Relaxed structures from a DFT study of the aqueous cleavage of the Si-N bond of Si(OPO(OH)2)(OH)2-NHSiH3 (a cluster model of nitride in phosphoric acid) by HF; 3 further explicit waters

They can include metastable forms and fragments. Learned potentials proposed many of the starting structures.

The reactants' complex (1 F, 15 H, 1 N, 9 O, 1 P and 2 Si atoms, singlet), relaxed in B3LYP-D4 in a continuum of water:
29
pbc="F F F"
O 2.31 1.799 -0.404
P 1.476 0.979 0.516
O 0.086 1.591 0.873
O 2.196 0.738 1.876
O 1.212 -0.442 -0.109
Si -0.009 -1.532 -0.387
O 0.836 -2.756 -1.064
O -1.132 -0.842 -1.328
N -0.797 -2.026 1.05
Si -2.413 -1.567 1.543
F -0.447 1.05 -3.004
O 1.873 1.463 -2.923
O 0.943 -1.006 3.298
O -1.306 2.593 -1.004
H -0.467 2.009 0.104
H 1.723 0.076 2.5
H 0.363 -3.562 -1.32
H -0.874 -0.166 -2.007
H -0.501 -2.944 1.394
H -2.597 -2.02 2.943
H -2.534 -0.095 1.464
H -3.47 -2.182 0.7
H 0.753 1.271 -2.989
H 2.096 1.63 -1.942
H 2.09 2.274 -3.414
H 0.387 -0.604 3.984
H 0.314 -1.36 2.632
H -1.079 3.523 -1.164
H -1.035 2.108 -1.821

The products' complex (1 F, 15 H, 1 N, 9 O, 1 P and 2 Si atoms, singlet), relaxed in B3LYP-D4 in a continuum of water:
29
pbc="F F F"
O -0.08 -1.043 1.984
P -0.457 0.187 1.203
O -1.948 0.083 0.66
O -0.316 1.515 1.88
O 0.44 0.237 -0.134
Si 0.979 -0.677 -1.382
O -0.219 -1.166 -2.349
O 1.922 -1.88 -0.875
N -0.376 3.768 0.406
Si 0.34 3.47 -1.255
F 1.848 0.325 -2.286
O -2.216 -2.132 -0.82
O 2.447 -1.969 1.707
O -0.744 -3.489 0.951
H -2.156 -0.743 0.136
H 2.213 -1.917 0.085
H -1.01 -1.587 -1.92
H -0.466 -2.636 1.37
H -1.353 4.09 0.365
H -0.534 2.471 -1.89
H 1.711 3 -1.007
H 0.302 4.774 -1.944
H -0.369 2.883 1.009
H -3.058 -2.522 -1.1
H -1.767 -2.788 -0.219
H 3.104 -1.328 2.018
H 1.567 -1.589 1.958
H 0.056 -3.826 0.52
H 0.141 4.488 0.931

An intermediate (1 F, 15 H, 1 N, 9 O, 1 P and 2 Si atoms, singlet), relaxed in B3LYP-D4 in a continuum of water:
29
pbc="F F F"
O 0.483 -2.512 0.71
P 0.964 -1.436 -0.188
O 1.02 -1.933 -1.671
O 2.402 -0.965 0.249
O 0.059 -0.166 -0.222
Si -0.461 1.227 0.56
O -1.562 2.137 -0.283
O 0.014 1.465 2.13
N -1.99 0.256 1.274
Si -3.212 -0.399 0.117
F 0.86 2.145 -0.054
O 2.074 -0.236 -3.305
O -1.009 -1.93 2.896
O 3.103 1.148 -1.157
H 1.4 -1.271 -2.352
H -0.443 -2.223 2.139
H -1.184 2.824 -0.852
H 0.826 1.984 2.237
H -2.464 0.897 1.923
H -2.54 -0.751 -1.146
H -4.243 0.639 -0.081
H -3.799 -1.603 0.744
H 2.392 1.72 -0.794
H 2.504 0.378 -2.664
H 1.416 0.301 -3.774
H -1.643 -0.512 1.887
H -1.687 -2.617 2.984
H 2.781 -0.19 -0.271
H 3.939 1.624 -1.035
